Relaxed structures from a DFT study of the Σ11 (113)[1-10] symmetric tilt grain boundary in diamond-cubic C

They can include metastable forms and reference structures, such as a clean host or a free molecule. Learned potentials proposed many of the starting structures, and made any amorphous part.

One form of the boundary (C80), relaxed in r2SCAN:
80
Lattice="5.0347 0 0 -1.2587 4.1745 0 0 0 22.2663" pbc="T T T"
C 1.267 0.761 0.432
C 3.767 0.76 0.425
C 0.009 3.414 0.681
C 2.509 3.414 0.674
C 1.263 3.035 1.506
C 3.772 3.034 1.456
C 1.266 1.52 1.779
C 3.768 1.523 1.766
C -0.006 1.148 2.563
C 2.521 1.135 2.6
C 3.771 3.781 2.763
C 1.265 3.803 2.872
C -0.046 3.439 3.613
C 2.567 3.397 3.633
C -0.011 1.949 3.914
C 2.524 1.86 3.96
C 3.812 1.496 4.772
C 1.219 1.56 4.772
C 0.851 0.025 4.908
C 2.931 4.169 4.903
C 3.794 2.309 6.119
C 1.248 2.474 6.119
C -0.065 3.345 6.119
C 2.595 3.318 6.119
C 0.851 0.025 7.331
C 2.931 4.169 7.336
C 3.812 1.496 7.467
C 1.219 1.56 7.467
C -0.011 1.949 8.324
C 2.524 1.86 8.279
C -0.046 3.439 8.625
C 2.567 3.397 8.606
C 1.265 3.803 9.367
C 3.771 3.781 9.476
C 2.521 1.135 9.639
C -0.006 1.148 9.675
C 1.266 1.52 10.46
C 3.768 1.523 10.473
C 1.263 3.035 10.733
C 3.772 3.034 10.782
C 0.009 3.414 11.558
C 2.509 3.414 11.565
C 1.267 0.761 11.807
C 3.767 0.76 11.814
C 0.004 1.14 12.59
C 2.513 1.139 12.639
C 0.008 2.652 12.899
C 2.51 2.655 12.912
C 1.255 3.04 13.733
C 3.782 3.027 13.697
C 0.005 0.393 13.896
C 2.511 0.371 14.005
C 3.822 0.736 14.747
C 1.209 0.778 14.766
C 3.787 2.225 15.047
C 1.252 2.314 15.093
C 2.557 2.614 15.905
C -0.036 2.678 15.905
C 0.845 0.005 16.036
C 2.925 4.149 16.041
C 3.841 0.829 17.253
C 1.181 0.857 17.253
C 2.528 1.7 17.253
C -0.018 1.866 17.253
C 0.845 0.005 18.469
C 2.925 4.149 18.464
C 2.557 2.614 18.6
C -0.036 2.678 18.6
C 1.252 2.314 19.412
C 3.787 2.225 19.458
C 1.209 0.778 19.739
C 3.822 0.736 19.758
C 2.511 0.371 20.5
C 0.005 0.393 20.609
C 1.255 3.04 20.772
C 3.782 3.027 20.809
C 0.008 2.652 21.606
C 2.51 2.655 21.593
C 0.004 1.14 21.916
C 2.513 1.139 21.866

One form of the boundary (C80), relaxed in r2SCAN:
80
Lattice="5.0347 0 0 -1.2587 4.1745 0 0 0 22.2452" pbc="T T T"
C 0.625 0.946 0.343
C 3.151 0.949 0.393
C -0.637 3.608 0.648
C 1.896 3.608 0.667
C 0.621 3.232 1.448
C 3.156 3.224 1.484
C 0.622 1.693 1.652
C 3.153 1.718 1.759
C 1.842 1.345 2.498
C 4.452 1.318 2.524
C 0.617 4.031 2.797
C 3.16 3.95 2.843
C 1.855 3.615 3.634
C -0.591 3.61 3.673
C -0.222 2.098 3.806
C 1.491 2.1 3.794
C 3.15 0.3 4.922
C 1.894 1.245 5.001
C 4.411 1.245 5
C 0.632 0.3 5.079
C 2.295 2.098 6.194
C 4.008 2.1 6.206
C 1.926 3.61 6.328
C -0.663 3.615 6.366
C 0.643 3.95 7.158
C 3.134 4.031 7.203
C 1.935 1.318 7.476
C 4.359 1.345 7.502
C 0.635 1.718 8.242
C 3.14 1.693 8.349
C 0.639 3.224 8.517
C 3.138 3.232 8.552
C -0.622 3.608 9.334
C 1.88 3.608 9.353
C 0.634 0.949 9.607
C 3.142 0.946 9.657
C 1.879 1.326 10.442
C 4.414 1.328 10.431
C -0.621 2.849 10.681
C 1.879 2.847 10.692
C 0.625 3.226 11.516
C 3.151 3.228 11.466
C 1.88 0.566 11.789
C 4.413 0.566 11.77
C 3.155 0.942 12.571
C 0.62 0.95 12.606
C 3.154 2.482 12.774
C 0.623 2.456 12.881
C 1.934 2.83 13.621
C -0.676 2.857 13.647
C 3.159 0.143 13.92
C 0.616 0.224 13.965
C 1.921 0.56 14.757
C 4.367 0.564 14.795
C 2.285 2.075 14.917
C 3.998 2.076 14.929
C 0.626 3.874 16.044
C -0.635 2.93 16.122
C 1.882 2.93 16.124
C 3.144 3.874 16.201
C -0.232 2.075 17.329
C 1.481 2.076 17.317
C 1.85 0.564 17.45
C 4.439 0.56 17.489
C 0.642 0.143 18.326
C 3.133 0.224 18.28
C -0.583 2.83 18.625
C 1.841 2.857 18.599
C 3.141 2.456 19.364
C 0.636 2.482 19.471
C 3.137 0.95 19.64
C 0.638 0.942 19.675
C 1.896 0.566 20.475
C 4.398 0.566 20.456
C 3.142 3.226 20.73
C 0.634 3.228 20.78
C -0.638 2.847 21.553
C 1.897 2.849 21.564
C 1.896 1.328 21.815
C 4.397 1.326 21.804

The cleaved cell (C80), relaxed in r2SCAN:
80
Lattice="5.0347 0 0 -1.2587 4.1745 0 0 0 35.2663" pbc="T T F"
C 4.276 0.131 7.219
C 0.768 0.166 7.221
C 1.202 1.44 7.433
C 3.829 1.402 7.44
C -0.009 2.039 8.015
C 2.522 1.845 8.055
C 2.545 3.372 8.323
C -0.019 3.456 8.345
C 1.27 3.801 9.118
C 3.772 3.792 9.223
C 2.526 1.126 9.441
C -0.006 1.142 9.48
C 1.267 1.514 10.243
C 3.77 1.521 10.255
C 1.265 3.032 10.497
C 3.775 3.034 10.545
C 0.012 3.414 11.324
C 2.511 3.415 11.33
C 1.269 0.756 11.589
C 3.77 0.758 11.595
C 0.006 1.137 12.368
C 2.515 1.136 12.417
C 0.01 2.65 12.67
C 2.513 2.653 12.683
C 1.257 3.039 13.504
C 3.784 3.025 13.469
C 0.007 0.391 13.673
C 2.514 0.369 13.782
C 3.825 0.733 14.523
C 1.211 0.775 14.542
C 3.79 2.223 14.821
C 1.255 2.312 14.866
C 2.56 2.613 15.679
C -0.033 2.677 15.679
C 0.847 0.004 15.812
C 2.928 4.148 15.817
C 3.843 0.828 17.028
C 1.184 0.855 17.028
C 2.531 1.699 17.027
C -0.015 1.864 17.027
C 0.848 0.004 18.244
C 2.928 4.148 18.239
C 2.561 2.613 18.375
C -0.033 2.677 18.375
C 3.791 2.224 19.233
C 1.255 2.313 19.188
C 3.826 0.735 19.534
C 1.212 0.776 19.514
C 2.515 0.37 20.275
C 0.009 0.392 20.384
C 1.258 3.039 20.549
C 3.785 3.026 20.585
C 0.012 2.651 21.383
C 2.514 2.654 21.37
C 2.517 1.138 21.64
C 0.007 1.139 21.69
C 1.271 0.76 22.472
C 3.771 0.76 22.464
C 0.013 3.414 22.726
C 2.513 3.414 22.718
C 3.776 3.034 23.502
C 1.267 3.034 23.551
C 1.27 1.518 23.817
C 3.771 1.521 23.803
C -0.003 1.147 24.598
C 2.526 1.132 24.634
C 3.775 3.786 24.815
C 1.269 3.805 24.925
C -0.046 3.442 25.662
C 2.577 3.401 25.683
C -0.01 1.945 25.937
C 2.529 1.85 25.987
C 1.224 1.541 26.802
C 3.812 1.483 26.801
C 4.214 0.04 26.992
C 0.833 0.071 27.005
C 1.257 2.596 27.933
C 3.79 2.413 28.005
C -0.035 3.234 28.047
C 2.564 3.21 28.04

The cleaved cell (C80), relaxed in r2SCAN:
80
Lattice="5.0347 0 0 -1.2587 4.1745 0 0 0 35.2663" pbc="T T F"
C -0.037 3.233 7.22
C 2.561 3.209 7.227
C 3.787 2.412 7.262
C 1.254 2.595 7.334
C 4.212 0.039 8.275
C 0.831 0.07 8.262
C 1.222 1.54 8.465
C 3.809 1.481 8.466
C 2.527 1.848 9.28
C -0.012 1.944 9.33
C -0.049 3.441 9.604
C 2.574 3.4 9.584
C 1.267 3.804 10.342
C 3.773 3.785 10.452
C 2.524 1.131 10.633
C -0.005 1.146 10.669
C 1.268 1.517 11.45
C 3.769 1.521 11.464
C 1.265 3.033 11.715
C 3.774 3.033 11.764
C 0.011 3.413 12.541
C 2.511 3.413 12.548
C 1.269 0.759 12.795
C 3.769 0.759 12.802
C 0.006 1.139 13.577
C 2.515 1.137 13.626
C 0.01 2.65 13.884
C 2.512 2.653 13.897
C 1.257 3.039 14.718
C 3.784 3.026 14.682
C 0.007 0.392 14.883
C 2.514 0.37 14.992
C 3.824 0.734 15.733
C 1.211 0.776 15.753
C 3.79 2.224 16.033
C 1.255 2.313 16.079
C 2.56 2.613 16.891
C -0.033 2.677 16.891
C 0.847 0.004 17.023
C 2.928 4.148 17.027
C 3.844 0.828 18.238
C 1.185 0.855 18.239
C 2.531 1.699 18.239
C -0.015 1.864 18.239
C 2.928 4.148 19.449
C 0.848 0.004 19.455
C 2.561 2.613 19.587
C -0.033 2.677 19.587
C 3.791 2.224 20.445
C 1.256 2.313 20.4
C 3.826 0.734 20.743
C 1.213 0.776 20.724
C 2.515 0.37 21.484
C 0.009 0.392 21.593
C 1.259 3.039 21.762
C 3.786 3.026 21.797
C 0.012 2.65 22.596
C 2.515 2.654 22.583
C 2.517 1.137 22.849
C 0.008 1.138 22.897
C 1.271 0.757 23.677
C 3.772 0.759 23.67
C 0.014 3.415 23.942
C 2.513 3.416 23.936
C 3.778 3.035 24.721
C 1.267 3.034 24.769
C 1.27 1.515 25.022
C 3.773 1.522 25.011
C -0.004 1.143 25.786
C 2.528 1.127 25.825
C 3.774 3.793 26.043
C 1.273 3.802 26.147
C 2.548 3.373 26.943
C -0.016 3.457 26.921
C 2.525 1.846 27.211
C -0.006 2.04 27.251
C 1.205 1.442 27.833
C 3.831 1.403 27.826
C 4.278 0.132 28.047
C 0.771 0.168 28.045
